Relaxed structures from a DFT study of these cases:
- N in place of one Si atom in the top plane of the Si-terminated tetragonal WSi2(112) surface
- N in place of one Si atom 0.5 Å below the Si-terminated tetragonal WSi2(112) surface
- N in place of one Si atom 2.5 Å below the Si-terminated tetragonal WSi2(112) surface
- N in place of one Si atom 4.4 Å below the Si-terminated tetragonal WSi2(112) surface

They can include metastable forms, forms that only their symmetry keeps from distorting, and reference structures, such as a clean host or a free molecule. Many lattices were held, and may come from another functional. Learned potentials proposed many of the starting structures, and made any amorphous part.

A slab (1 N, 47 Si and 20 W atoms), relaxed in rev-vdW-DF2 with the first 20 atoms held:
68
Lattice="9.1245 0 0 -4.5622 9.0855 0 0 0 24" pbc="T T F"
Si 2.281 3.577 5.5
Si 6.843 3.577 5.5
Si -2.281 8.12 5.5
Si 2.281 8.12 5.5
Si 0 2.423 6.17
Si 4.562 2.423 6.17
Si 0 6.966 6.17
Si 4.562 6.966 6.17
W 2.281 1.302 6.821
W 6.843 1.302 6.821
W -2.281 5.844 6.821
W 2.281 5.844 6.821
Si 0 0.18 7.473
Si 4.562 0.18 7.473
Si 0 4.723 7.473
Si 4.562 4.723 7.473
Si 2.281 3.569 8.143
Si 6.843 3.569 8.143
Si -2.281 8.111 8.143
Si 2.281 8.111 8.143
W -0.004 2.442 8.816
W 4.567 2.441 8.815
W -0.002 6.979 8.816
W 4.561 6.979 8.815
Si 2.279 1.3 9.418
Si 6.843 1.302 9.419
Si -2.283 5.839 9.423
Si 2.28 5.839 9.416
Si 0.002 0.159 10.105
Si 4.562 0.156 10.1
Si 0.002 4.697 10.124
Si 4.565 4.697 10.115
W 2.28 3.568 10.762
W 6.847 3.567 10.796
W -2.288 8.106 10.762
W 2.285 8.111 10.759
Si -0.005 2.448 11.477
Si 4.564 2.442 11.467
Si -0.003 6.975 11.454
Si 4.565 6.981 11.463
Si 2.287 1.291 12.083
Si 6.839 1.281 12.083
Si -2.289 5.823 12.096
Si 2.291 5.834 12.091
W 4.552 0.141 12.699
W 0.014 0.164 12.716
W 4.572 4.699 12.74
W -0.014 4.724 12.761
Si 2.269 3.533 13.35
Si 6.836 3.52 13.443
Si -2.27 8.088 13.355
Si 2.291 8.086 13.35
Si 0.037 7.014 14.184
Si 4.557 6.985 14.222
Si -0.036 2.421 14.28
Si 4.618 2.463 14.266
W 6.832 1.168 14.598
W 2.294 1.257 14.626
W 2.315 5.805 14.634
W -2.214 5.762 14.777
Si -0.037 0.18 15.34
Si 4.522 0.163 15.319
Si 0.234 4.569 15.405
Si 4.605 4.756 15.407
Si 2.545 3.444 15.846
Si 2.15 8.011 15.871
Si -2.496 8.065 15.862
N -1.226 5.011 16.19

A slab (1 N, 47 Si and 20 W atoms), relaxed in rev-vdW-DF2 with the first 20 atoms held:
68
Lattice="9.1245 0 0 -4.5622 9.0855 0 0 0 24" pbc="T T F"
Si 2.281 3.577 5.5
Si 6.843 3.577 5.5
Si -2.281 8.12 5.5
Si 2.281 8.12 5.5
Si 0 2.423 6.17
Si 4.562 2.423 6.17
Si 0 6.966 6.17
Si 4.562 6.966 6.17
W 2.281 1.302 6.821
W 6.843 1.302 6.821
W -2.281 5.844 6.821
W 2.281 5.844 6.821
Si 0 0.18 7.473
Si 4.562 0.18 7.473
Si 0 4.723 7.473
Si 4.562 4.723 7.473
Si 2.281 3.569 8.143
Si 6.843 3.569 8.143
Si -2.281 8.111 8.143
Si 2.281 8.111 8.143
W -0.001 2.436 8.822
W 4.565 2.438 8.814
W 0 6.98 8.814
W 4.562 6.982 8.811
Si 2.281 1.299 9.417
Si 6.843 1.302 9.417
Si -2.282 5.841 9.417
Si 2.281 5.843 9.415
Si 0.003 0.157 10.128
Si 4.564 0.155 10.103
Si 0.003 4.697 10.123
Si 4.566 4.7 10.114
W 2.284 3.566 10.752
W 6.843 3.57 10.778
W -2.281 8.111 10.759
W 2.289 8.116 10.766
Si -0.018 2.441 11.464
Si 4.565 2.443 11.466
Si -0.005 6.977 11.456
Si 4.563 6.994 11.455
Si 2.279 1.291 12.084
Si 6.838 1.303 12.084
Si -2.267 5.832 12.1
Si 2.28 5.839 12.086
W 4.555 0.143 12.714
W 4.566 4.72 12.725
W -0.005 0.174 12.793
W 0.017 4.685 12.758
Si 2.316 3.557 13.321
Si 2.258 8.101 13.345
Si 6.837 3.576 13.437
Si -2.296 8.087 13.354
Si 4.587 6.949 14.13
Si 4.608 2.478 14.236
Si 0.05 7.018 14.201
Si 0.117 2.525 14.253
W 2.346 1.259 14.618
W 6.838 1.257 14.634
W 2.304 5.804 14.642
W -2.273 5.856 14.655
Si 4.64 0.223 15.36
Si 4.694 4.724 15.399
Si -0.021 4.903 15.426
Si 0.126 0.331 15.553
N -0.815 1.912 15.743
Si 2.588 3.475 15.767
Si -1.928 8.018 15.816
Si 2.728 7.962 15.808

A slab (1 N, 47 Si and 20 W atoms), relaxed in rev-vdW-DF2 with the first 20 atoms held:
68
Lattice="9.1245 0 0 -4.5622 9.0855 0 0 0 24" pbc="T T F"
Si 2.281 3.577 5.5
Si 6.843 3.577 5.5
Si -2.281 8.12 5.5
Si 2.281 8.12 5.5
Si 0 2.423 6.17
Si 4.562 2.423 6.17
Si 0 6.966 6.17
Si 4.562 6.966 6.17
W 2.281 1.302 6.821
W 6.843 1.302 6.821
W -2.281 5.844 6.821
W 2.281 5.844 6.821
Si 0 0.18 7.473
Si 4.562 0.18 7.473
Si 0 4.723 7.473
Si 4.562 4.723 7.473
Si 2.281 3.569 8.143
Si 6.843 3.569 8.143
Si -2.281 8.111 8.143
Si 2.281 8.111 8.143
W 0 2.441 8.819
W 4.562 2.438 8.818
W 0 6.981 8.825
W 4.562 6.984 8.815
Si 2.279 1.302 9.42
Si 6.844 1.302 9.419
Si -2.283 5.844 9.421
Si 2.282 5.845 9.421
Si 0.001 0.168 10.106
Si 4.563 0.155 10.103
Si 0.001 4.693 10.106
Si 4.563 4.698 10.115
W 2.29 3.57 10.773
W 6.835 3.57 10.773
W -2.29 8.117 10.782
W 2.29 8.117 10.781
Si 4.562 6.976 11.444
Si 0 2.44 11.472
Si 4.562 2.437 11.455
Si -0.001 6.99 11.455
Si 2.282 1.301 12.088
Si 6.844 1.301 12.087
Si -2.277 5.835 12.104
Si 2.278 5.834 12.103
W 4.564 0.162 12.734
W 0.001 4.701 12.729
W 4.563 4.707 12.742
W 0.001 0.137 12.75
Si 2.272 3.543 13.365
Si 6.857 3.544 13.361
Si -2.285 8.077 13.381
Si 2.287 8.075 13.379
Si 4.564 6.929 14.12
Si 4.561 2.457 14.231
Si 0.001 7.047 14.218
Si 0.004 2.732 14.371
W 2.228 1.224 14.648
W 6.9 1.221 14.647
N 0.001 0.991 14.702
W -2.268 5.803 14.678
W 2.273 5.802 14.677
Si 4.564 0.221 15.348
Si 4.557 4.718 15.349
Si 0 4.831 15.448
Si 2.315 3.473 15.915
Si 6.738 3.467 15.897
Si -2.184 8.021 15.882
Si 2.181 8.021 15.88

A slab (1 N, 47 Si and 20 W atoms), relaxed in rev-vdW-DF2 with the first 20 atoms held:
68
Lattice="9.1245 0 0 -4.5622 9.0855 0 0 0 24" pbc="T T F"
Si 2.281 3.577 5.5
Si 6.843 3.577 5.5
Si -2.281 8.12 5.5
Si 2.281 8.12 5.5
Si 0 2.423 6.17
Si 4.562 2.423 6.17
Si 0 6.966 6.17
Si 4.562 6.966 6.17
W 2.281 1.302 6.821
W 6.843 1.302 6.821
W -2.281 5.844 6.821
W 2.281 5.844 6.821
Si 0 0.18 7.473
Si 4.562 0.18 7.473
Si 0 4.723 7.473
Si 4.562 4.723 7.473
Si 2.281 3.569 8.143
Si 6.843 3.569 8.143
Si -2.281 8.111 8.143
Si 2.281 8.111 8.143
W -0.004 2.438 8.812
W 4.564 2.439 8.814
W 0.001 6.979 8.814
W 4.562 6.983 8.814
Si 2.28 1.3 9.416
Si 6.846 1.3 9.423
Si -2.283 5.839 9.416
Si 2.28 5.843 9.417
Si 0.001 0.166 10.143
Si 4.565 0.154 10.105
Si 0 4.694 10.114
Si 4.561 4.697 10.11
W 2.285 3.57 10.754
W 6.838 3.563 10.782
W -2.278 8.107 10.758
W 2.277 8.108 10.776
Si 4.561 6.987 11.443
Si 0.002 2.442 11.466
Si 4.563 2.442 11.459
Si 0 6.988 11.451
Si 2.283 1.296 12.086
Si 6.844 1.286 12.074
Si -2.279 5.836 12.088
Si 2.275 5.839 12.097
W -0.019 0.174 12.725
W 4.571 0.168 12.729
W 0.004 4.698 12.74
W 4.564 4.717 12.735
Si 2.312 3.539 13.333
Si -2.268 8.116 13.328
Si 6.855 3.563 13.387
Si 2.286 8.106 13.387
Si 4.51 6.974 14.115
Si 0.014 2.377 14.19
Si -0.015 6.972 14.151
Si 4.579 2.419 14.288
W 2.351 1.249 14.636
W -2.302 5.849 14.634
W 2.275 5.783 14.668
W 6.916 1.18 14.8
Si -0.083 4.749 15.344
Si 4.531 4.735 15.349
Si 4.504 0.103 15.363
Si -2.71 8.11 15.711
Si 2.019 3.441 15.798
Si 6.647 3.526 15.894
Si 2.04 7.899 15.984
N 7.552 0.226 16.296

A slab (1 N, 47 Si and 20 W atoms), relaxed in rev-vdW-DF2 with the first 20 atoms held:
68
Lattice="9.1245 0 0 -4.5622 9.0855 0 0 0 24" pbc="T T F"
Si 2.281 3.577 5.5
Si 6.843 3.577 5.5
Si -2.281 8.12 5.5
Si 2.281 8.12 5.5
Si 0 2.423 6.17
Si 4.562 2.423 6.17
Si 0 6.966 6.17
Si 4.562 6.966 6.17
W 2.281 1.302 6.821
W 6.843 1.302 6.821
W -2.281 5.844 6.821
W 2.281 5.844 6.821
Si 0 0.18 7.473
Si 4.562 0.18 7.473
Si 0 4.723 7.473
Si 4.562 4.723 7.473
Si 2.281 3.569 8.143
Si 6.843 3.569 8.143
Si -2.281 8.111 8.143
Si 2.281 8.111 8.143
W 0.011 2.437 8.813
W 4.55 2.44 8.814
W 0.001 6.983 8.811
W 4.559 6.983 8.803
Si 2.281 1.302 9.425
Si 6.839 1.295 9.418
Si -2.284 5.835 9.421
Si 2.279 5.844 9.419
Si -0.002 0.162 10.105
Si 4.567 0.166 10.11
Si -0.003 4.694 10.114
Si 4.576 4.697 10.112
W 6.84 3.563 10.715
W 2.294 3.573 10.772
W -2.291 8.087 10.759
W 2.279 8.12 10.755
Si -0.016 6.968 11.449
Si 4.558 6.973 11.424
Si -0.045 2.467 11.468
Si 4.615 2.478 11.504
Si 2.29 1.298 12.072
Si -2.262 5.738 12.106
Si 2.256 5.833 12.091
Si 6.843 1.356 12.152
W 4.546 0.14 12.704
W 0.017 0.151 12.711
W 0.021 4.703 12.755
W 4.521 4.749 12.772
Si -2.284 8.095 13.336
Si 2.255 8.057 13.308
Si 2.348 3.549 13.356
Si -0.01 2.369 14.076
Si 4.672 2.332 14.197
Si -0.031 7.001 14.182
Si 4.497 7.108 14.18
W 2.335 1.279 14.643
W -2.38 5.872 14.635
W 6.883 1.083 14.664
N 5.285 4.102 14.679
W 2.224 5.813 14.666
Si 7.013 3.408 14.967
Si 4.547 0.144 15.344
Si 0.054 0.168 15.376
Si -0.092 4.843 15.412
Si 1.835 3.435 15.785
Si 4.449 5.271 15.79
Si 2.177 7.988 15.881
Si -2.244 8.052 15.906

A slab (1 N, 47 Si and 20 W atoms), relaxed in rev-vdW-DF2 with the first 20 atoms held:
68
Lattice="9.1245 0 0 -4.5622 9.0855 0 0 0 24" pbc="T T F"
Si 2.281 3.577 5.5
Si 6.843 3.577 5.5
Si -2.281 8.12 5.5
Si 2.281 8.12 5.5
Si 0 2.423 6.17
Si 4.562 2.423 6.17
Si 0 6.966 6.17
Si 4.562 6.966 6.17
W 2.281 1.302 6.821
W 6.843 1.302 6.821
W -2.281 5.844 6.821
W 2.281 5.844 6.821
Si 0 0.18 7.473
Si 4.562 0.18 7.473
Si 0 4.723 7.473
Si 4.562 4.723 7.473
Si 2.281 3.569 8.143
Si 6.843 3.569 8.143
Si -2.281 8.111 8.143
Si 2.281 8.111 8.143
W -0.002 2.438 8.817
W 4.563 2.44 8.814
W -0.001 6.979 8.819
W 4.561 6.982 8.811
Si 2.281 1.302 9.416
Si 6.843 1.304 9.42
Si -2.283 5.838 9.417
Si 2.28 5.842 9.415
Si 0.004 0.157 10.106
Si 4.565 0.159 10.113
Si -0.003 4.693 10.115
Si 4.566 4.696 10.109
W 2.276 3.57 10.763
W 6.842 3.567 10.792
W -2.274 8.115 10.759
W 2.274 8.112 10.76
Si 4.561 6.985 11.439
Si -0.003 2.444 11.465
Si 4.576 2.449 11.461
Si -0.002 6.983 11.459
Si 2.284 1.293 12.087
Si 6.871 1.295 12.112
Si -2.295 5.849 12.089
Si 2.272 5.831 12.083
W 0.018 0.146 12.729
W 4.579 0.173 12.743
W 4.545 4.717 12.724
W -0.033 4.694 12.761
Si 2.262 3.57 13.338
Si 2.28 8.046 13.332
Si -2.253 8.092 13.354
Si 6.812 3.599 13.477
Si 4.458 2.492 14.142
Si -0.011 2.431 14.23
Si 0.015 7.007 14.23
Si 4.541 7.052 14.161
W 2.27 5.793 14.648
W -2.273 5.881 14.64
W 6.921 1.142 14.652
W 2.324 1.275 14.664
N 6.017 2.852 15.009
Si 4.517 0.133 15.362
Si 0.04 0.182 15.373
Si -0.101 4.77 15.444
Si 4.607 4.996 15.403
Si 1.967 3.479 15.819
Si -2.403 8.04 15.883
Si 2.054 7.982 15.885

A slab (1 N, 47 Si and 20 W atoms), relaxed in rev-vdW-DF2 with the first 20 atoms held:
68
Lattice="9.1245 0 0 -4.5622 9.0855 0 0 0 24" pbc="T T F"
Si 2.281 3.577 5.5
Si 6.843 3.577 5.5
Si -2.281 8.12 5.5
Si 2.281 8.12 5.5
Si 0 2.423 6.17
Si 4.562 2.423 6.17
Si 0 6.966 6.17
Si 4.562 6.966 6.17
W 2.281 1.302 6.821
W 6.843 1.302 6.821
W -2.281 5.844 6.821
W 2.281 5.844 6.821
Si 0 0.18 7.473
Si 4.562 0.18 7.473
Si 0 4.723 7.473
Si 4.562 4.723 7.473
Si 2.281 3.569 8.143
Si 6.843 3.569 8.143
Si -2.281 8.111 8.143
Si 2.281 8.111 8.143
W -0.001 2.438 8.823
W 4.562 2.433 8.85
W 0 6.993 8.817
W 4.56 7.005 8.793
Si 2.286 1.273 9.428
Si 6.837 1.273 9.426
Si -2.265 5.836 9.414
Si 2.265 5.837 9.414
Si 4.565 4.81 10.028
Si 0.001 0.151 10.127
Si 0.001 4.693 10.098
Si 4.562 0.189 10.191
W 2.312 3.543 10.749
W 6.809 3.545 10.748
W -2.296 8.073 10.757
W 2.294 8.072 10.759
N 4.564 3.18 10.964
Si 0.002 2.415 11.459
Si 0.001 6.956 11.45
Si 4.563 6.966 11.484
Si 2.368 1.268 12.098
Si 6.758 1.268 12.101
Si -2.28 5.808 12.085
Si 2.278 5.806 12.085
W 4.562 4.613 12.65
W 0.001 0.137 12.732
W -0.001 4.653 12.7
W 4.562 0.049 12.792
Si 2.279 3.481 13.334
Si 6.85 3.485 13.336
Si -2.296 8.05 13.343
Si 2.302 8.049 13.338
Si 4.548 2.37 14.113
Si -0.016 2.409 14.239
Si -0.019 6.961 14.218
Si 4.55 6.982 14.273
W -2.289 5.74 14.626
W 2.294 5.738 14.628
W 2.27 1.197 14.667
W 6.861 1.193 14.667
Si 4.512 4.647 15.271
Si -0.045 4.675 15.332
Si -0.024 0.143 15.376
Si 4.524 0.158 15.404
Si 2.069 3.423 15.835
Si 6.526 3.399 15.821
Si -2.453 7.939 15.849
Si 2.029 7.931 15.826

A slab (1 N, 47 Si and 20 W atoms), relaxed in rev-vdW-DF2 with the first 20 atoms held:
68
Lattice="9.1245 0 0 -4.5622 9.0855 0 0 0 24" pbc="T T F"
Si 2.281 3.577 5.5
Si 6.843 3.577 5.5
Si -2.281 8.12 5.5
Si 2.281 8.12 5.5
Si 0 2.423 6.17
Si 4.562 2.423 6.17
Si 0 6.966 6.17
Si 4.562 6.966 6.17
W 2.281 1.302 6.821
W 6.843 1.302 6.821
W -2.281 5.844 6.821
W 2.281 5.844 6.821
Si 0 0.18 7.473
Si 4.562 0.18 7.473
Si 0 4.723 7.473
Si 4.562 4.723 7.473
Si 2.281 3.569 8.143
Si 6.843 3.569 8.143
Si -2.281 8.111 8.143
Si 2.281 8.111 8.143
W 4.564 2.441 8.736
W 0 2.428 8.786
W -0.003 6.998 8.806
W 4.565 6.968 8.813
Si 2.319 1.321 9.445
Si 6.804 1.318 9.42
Si -2.298 5.836 9.417
Si 2.294 5.829 9.414
Si 0.008 0.149 10.093
Si 0.002 4.705 10.104
Si 4.561 0.264 10.193
Si 4.557 4.552 10.176
W 2.218 3.584 10.744
W 6.914 3.585 10.738
W 2.275 8.101 10.747
W -2.28 8.104 10.763
Si 0.013 2.425 11.437
Si 4.549 6.939 11.426
Si -0.01 7.013 11.431
Si 6.85 1.276 11.983
Si 2.353 1.327 12.095
Si -2.289 5.82 12.08
Si 2.26 5.829 12.087
W -0.008 0.146 12.717
W -0.011 4.699 12.744
W 4.525 4.7 12.746
W 4.567 0.229 12.824
Si 2.284 3.526 13.32
Si 6.728 3.486 13.265
Si -2.315 8.095 13.342
Si 2.271 8.084 13.335
N 5.067 2.365 13.48
Si -0.031 6.984 14.129
Si 4.533 6.966 14.111
Si -0.058 2.444 14.155
W 6.734 1.263 14.615
W -2.332 5.752 14.641
W 2.18 1.227 14.709
W 2.224 5.793 14.671
Si 4.368 2.467 15.101
Si -0.053 0.151 15.331
Si -0.071 4.78 15.34
Si 4.533 0.054 15.437
Si 4.504 4.827 15.423
Si 1.936 3.45 15.867
Si 7.007 3.443 15.869
Si -2.205 7.961 15.869
Si 2.401 8.019 15.874
